Relaxed crystal structures

TiMoAl6 (Cmmm), relaxed in r2SCAN:
{"group": "Cmmm", "cell": {"a": 5.365, "b": 8.414, "c": 5.367}, "sites": [["Ti", "2a", 0, 0, 0], ["Mo", "2c", 0.5, 0, 0.5], ["Al", "2b", 0.5, 0, 0], ["Al", "2d", 0, 0, 0.5], ["Al", "8m", 0.25, 0.25, 0.2495]]}

LaMo2Al20 (Fd-3m), relaxed in r2SCAN:
{"group": "Fd-3m", "origin": 2, "cell": {"a": 14.573}, "sites": [["La", "8a", 0.125, 0.125, 0.125], ["Mo", "16d", 0.5, 0.5, 0.5], ["Al", "16c", 0, 0, 0], ["Al", "48f", 0.4871, 0.125, 0.125], ["Al", "96g", 0.0584, 0.0584, 0.3256]]}

MoFe3Al6Si2 (P4/mmm), relaxed in r2SCAN:
{"group": "P4/mmm", "cell": {"a": 3.103, "c": 16.225}, "sites": [["Mo", "1a", 0, 0, 0], ["Si", "2h", 0.5, 0.5, 0.0817], ["Al", "2g", 0, 0, 0.1682], ["Fe", "2h", 0.5, 0.5, 0.2475], ["Al", "2g", 0, 0, 0.3266], ["Al", "2h", 0.5, 0.5, 0.4204], ["Fe", "1b", 0, 0, 0.5]]}

MoFe3Al6Si2 (P4/mmm), no spin, relaxed in r2SCAN:
{"group": "P4/mmm", "cell": {"a": 3.072, "c": 16.236}, "sites": [["Mo", "1a", 0, 0, 0], ["Si", "2h", 0.5, 0.5, 0.0826], ["Al", "2g", 0, 0, 0.1695], ["Fe", "2h", 0.5, 0.5, 0.2474], ["Al", "2g", 0, 0, 0.3265], ["Al", "2h", 0.5, 0.5, 0.4213], ["Fe", "1b", 0, 0, 0.5]]}

MoFe3Al8 (P4/mmm), relaxed in r2SCAN:
{"group": "P4/mmm", "cell": {"a": 3.043, "c": 17.326}, "sites": [["Mo", "1a", 0, 0, 0], ["Al", "2h", 0.5, 0.5, 0.0925], ["Al", "2g", 0, 0, 0.1845], ["Fe", "2h", 0.5, 0.5, 0.2592], ["Al", "2g", 0, 0, 0.3338], ["Al", "2h", 0.5, 0.5, 0.4252], ["Fe", "1b", 0, 0, 0.5]]}

MoCr2Al8 (C2/m), relaxed in r2SCAN:
{"group": "C2/m", "cell": {"a": 9.051, "b": 3.734, "c": 9.812, "beta": 103}, "sites": [["Mo", "2a", 0, 0, 0], ["Cr", "4i", 0.092, 0, 0.6457], ["Al", "4i", 0.1876, 0, 0.2772], ["Al", "4i", 0.2705, 0, 0.9085], ["Al", "4i", 0.3685, 0, 0.5423], ["Al", "4i", 0.459, 0, 0.1866]]}

MoCr2Al8 (C2/m), no spin, relaxed in r2SCAN:
{"group": "C2/m", "cell": {"a": 9.017, "b": 3.555, "c": 9.897, "beta": 101.52}, "sites": [["Mo", "2a", 0, 0, 0], ["Cr", "4i", 0.0937, 0, 0.6576], ["Al", "4i", 0.1898, 0, 0.2813], ["Al", "4i", 0.2712, 0, 0.9076], ["Al", "4i", 0.3711, 0, 0.54], ["Al", "4i", 0.4607, 0, 0.1865]]}

MoFe3Al6Si2 (P4/nmm), relaxed in r2SCAN:
{"group": "P4/nmm", "origin": 2, "cell": {"a": 3.099, "c": 32.539}, "sites": [["Mo", "2c", 0.25, 0.25, 0.061], ["Si", "2c", 0.25, 0.25, 0.9794], ["Si", "2c", 0.25, 0.25, 0.8982], ["Fe", "2c", 0.25, 0.25, 0.8159], ["Fe", "2c", 0.25, 0.25, 0.31], ["Fe", "2c", 0.25, 0.25, 0.5633], ["Al", "2c", 0.25, 0.25, 0.1449], ["Al", "2c", 0.25, 0.25, 0.2239], ["Al", "2c", 0.25, 0.25, 0.7292], ["Al", "2c", 0.25, 0.25, 0.6498], ["Al", "2c", 0.25, 0.25, 0.3971], ["Al", "2c", 0.25, 0.25, 0.4765]]}

MoFe3Al6Si2 (P4/nmm), relaxed in PBEsol:
{"group": "P4/nmm", "origin": 2, "cell": {"a": 3.067, "c": 32.539}, "sites": [["Mo", "2c", 0.25, 0.25, 0.0614], ["Si", "2c", 0.25, 0.25, 0.9793], ["Si", "2c", 0.25, 0.25, 0.897], ["Fe", "2c", 0.25, 0.25, 0.8156], ["Fe", "2c", 0.25, 0.25, 0.3104], ["Fe", "2c", 0.25, 0.25, 0.5631], ["Al", "2c", 0.25, 0.25, 0.1464], ["Al", "2c", 0.25, 0.25, 0.2243], ["Al", "2c", 0.25, 0.25, 0.7283], ["Al", "2c", 0.25, 0.25, 0.6497], ["Al", "2c", 0.25, 0.25, 0.3976], ["Al", "2c", 0.25, 0.25, 0.4763]]}

Mo3Fe10Al20Si6 (I4/mmm), relaxed in r2SCAN:
{"group": "I4/mmm", "cell": {"a": 3.092, "c": 106.087}, "sites": [["Mo", "2a", 0, 0, 0], ["Mo", "4e", 0, 0, 0.4626], ["Si", "4e", 0, 0, 0.4876], ["Si", "4e", 0, 0, 0.0251], ["Si", "4e", 0, 0, 0.05], ["Fe", "4e", 0, 0, 0.0752], ["Fe", "4e", 0, 0, 0.3861], ["Fe", "4e", 0, 0, 0.1528], ["Fe", "4e", 0, 0, 0.3083], ["Fe", "4e", 0, 0, 0.2306], ["Al", "4e", 0, 0, 0.4368], ["Al", "4e", 0, 0, 0.4126], ["Al", "4e", 0, 0, 0.1019], ["Al", "4e", 0, 0, 0.1262], ["Al", "4e", 0, 0, 0.3593], ["Al", "4e", 0, 0, 0.3349], ["Al", "4e", 0, 0, 0.1795], ["Al", "4e", 0, 0, 0.2039], ["Al", "4e", 0, 0, 0.2816], ["Al", "4e", 0, 0, 0.2572]]}

MoFe3Al6Si2 (P4/mmm), relaxed in r2SCAN:
{"group": "P4/mmm", "cell": {"a": 3.098, "c": 48.866}, "sites": [["Mo", "1a", 0, 0, 0], ["Mo", "2h", 0.5, 0.5, 0.0812], ["Si", "2h", 0.5, 0.5, 0.027], ["Si", "2g", 0, 0, 0.0544], ["Si", "2g", 0, 0, 0.1084], ["Fe", "2g", 0, 0, 0.163], ["Fe", "2h", 0.5, 0.5, 0.247], ["Fe", "2g", 0, 0, 0.3313], ["Fe", "2h", 0.5, 0.5, 0.4157], ["Fe", "1b", 0, 0, 0.5], ["Al", "2h", 0.5, 0.5, 0.1372], ["Al", "2h", 0.5, 0.5, 0.1897], ["Al", "2g", 0, 0, 0.221], ["Al", "2g", 0, 0, 0.2738], ["Al", "2h", 0.5, 0.5, 0.3051], ["Al", "2h", 0.5, 0.5, 0.358], ["Al", "2g", 0, 0, 0.3893], ["Al", "2g", 0, 0, 0.4422], ["Al", "2h", 0.5, 0.5, 0.4735]]}

MoFe3Al6Si2 (R-3m), relaxed in r2SCAN:
{"group": "R-3m", "cell": {"a": 7.732, "c": 19.145}, "sites": [["Mo", "6c", 0, 0, 0.2161], ["Fe", "18h", 0.1187, 0.8813, 0.0944], ["Si", "3a", 0, 0, 0], ["Si", "9d", 0.5, 0, 0.5], ["Al", "18h", 0.2033, 0.7967, 0.2241], ["Al", "18h", 0.8052, 0.1948, 0.0229]]}

MoFe3Al6Si2 (C222), relaxed in r2SCAN:
{"group": "C222", "cell": {"a": 7.85, "b": 4.62, "c": 8.616}, "sites": [["Mo", "2a", 0, 0, 0], ["Si", "4e", 0.3309, 0, 0], ["Fe", "4k", 0.25, 0.25, 0.2436], ["Al", "8l", 0.579, 0.2441, 0.2532], ["Fe", "2c", 0.5, 0, 0.5], ["Al", "4f", 0.1743, 0, 0.5]]}

MoFe3Al6Si2 (C222), no spin, relaxed in r2SCAN:
{"group": "C222", "cell": {"a": 7.8, "b": 4.587, "c": 8.557}, "sites": [["Mo", "2a", 0, 0, 0], ["Si", "4e", 0.3313, 0, 0], ["Fe", "4k", 0.25, 0.25, 0.2437], ["Al", "8l", 0.5792, 0.243, 0.2546], ["Fe", "2c", 0.5, 0, 0.5], ["Al", "4f", 0.1746, 0, 0.5]]}
